Relaxed structures: Im-3m Fe(100) on Fm-3m Cu(100)

4 cells of Fe(100) on 5 of Cu(100), with [010] along [01-3]; the film is strained by −1.2% and −1.2% in the plane and +1.3% along its normal. The learned potential PET-MAD placed the film on the substrate, for up to three pairs of terminations. DFT then relaxed up to 6 Å on each side of the interface, with the rest of the substrate held and the rest of the film rigid, and the same atoms of each slab alone.

The interface (Cu35Fe36), relaxed in r2SCAN+rVV10:
71
Lattice="2.5239 5.0479 0 -5.0479 2.5239 0 0 0 38.4" pbc="T T F"
Cu -2.524 2.523 7.182
Cu 0 2.523 7.182
Cu -2.524 5.047 7.182
Cu 0 5.047 7.182
Cu -2.524 7.57 7.182
Cu -1.263 1.261 8.9
Cu -3.787 3.784 8.9
Cu -1.263 3.784 8.9
Cu 1.261 3.784 8.9
Cu -1.263 6.308 8.9
Cu 0.001 0.001 10.678
Cu -2.523 2.525 10.678
Cu 0.001 2.525 10.678
Cu -2.523 5.049 10.678
Cu 0.001 5.049 10.678
Cu -1.262 1.262 12.431
Cu -3.786 3.786 12.431
Cu -1.262 3.786 12.431
Cu 1.262 3.786 12.431
Cu -1.262 6.31 12.431
Cu -2.523 2.524 14.231
Cu 0.002 2.554 14.192
Cu -2.554 5.049 14.191
Cu 0.03 5.045 14.191
Cu -2.526 7.542 14.189
Cu -1.183 1.209 15.918
Cu -3.862 3.833 15.919
Cu -1.212 3.865 15.922
Cu -1.313 6.234 15.915
Cu 1.263 3.783 16.197
Cu -2.523 2.517 17.288
Cu -0.394 3.109 18.082
Cu -3.119 4.64 18.088
Cu 0.602 5.438 18.085
Cu -2.12 6.96 18.091
Fe 0.003 1.252 19.657
Fe -2.519 2.513 19.654
Fe -1.257 5.035 19.657
Fe 1.262 3.775 19.768
Fe -0.628 3.132 21.112
Fe -3.141 4.405 21.11
Fe 0.623 5.667 21.111
Fe -1.89 6.94 21.11
Fe -2.521 2.512 22.547
Fe 0.003 1.25 22.553
Fe 1.265 3.774 22.56
Fe -1.259 5.036 22.553
Fe -0.629 3.142 24.008
Fe -3.151 4.403 24.008
Fe 0.633 5.668 24.008
Fe -1.888 6.93 24.008
Fe 0.003 1.25 25.451
Fe -2.521 2.512 25.451
Fe 1.265 3.774 25.451
Fe -1.259 5.036 25.451
Fe -0.628 3.143 26.897
Fe -3.152 4.405 26.897
Fe 0.634 5.667 26.897
Fe -1.89 6.929 26.897
Fe 0.003 1.25 28.342
Fe -2.521 2.512 28.342
Fe 1.265 3.774 28.342
Fe -1.259 5.036 28.342
Fe -0.628 3.143 29.788
Fe -3.152 4.405 29.788
Fe 0.634 5.667 29.788
Fe -1.89 6.929 29.788
Fe 0.003 1.25 31.234
Fe -2.521 2.512 31.234
Fe 1.265 3.774 31.234
Fe -1.259 5.036 31.234

The strained slab of Im-3m Fe(100) alone (Fe36), relaxed in r2SCAN+rVV10:
36
Lattice="2.5239 5.0479 0 -5.0479 2.5239 0 0 0 25.6" pbc="T T F"
Fe 0.004 1.245 7.036
Fe -2.52 2.507 7.036
Fe 1.266 3.769 7.036
Fe -1.258 5.031 7.036
Fe -0.627 3.139 8.431
Fe -3.151 4.401 8.431
Fe 0.635 5.663 8.431
Fe -1.889 6.925 8.431
Fe 0.004 1.246 9.902
Fe -2.52 2.508 9.902
Fe 1.266 3.77 9.902
Fe -1.258 5.032 9.902
Fe -0.627 3.139 11.35
Fe -3.151 4.401 11.35
Fe 0.635 5.663 11.35
Fe -1.889 6.925 11.35
Fe 0.004 1.246 12.8
Fe -2.52 2.508 12.8
Fe 1.266 3.77 12.8
Fe -1.258 5.032 12.8
Fe -0.627 3.139 14.246
Fe -3.151 4.401 14.246
Fe 0.635 5.663 14.246
Fe -1.889 6.925 14.246
Fe 0.004 1.246 15.691
Fe -2.52 2.508 15.691
Fe 1.266 3.77 15.691
Fe -1.258 5.032 15.691
Fe -0.627 3.139 17.137
Fe -3.151 4.401 17.137
Fe 0.635 5.663 17.137
Fe -1.889 6.925 17.137
Fe 0.004 1.246 18.583
Fe -2.52 2.508 18.583
Fe 1.266 3.77 18.583
Fe -1.258 5.032 18.583
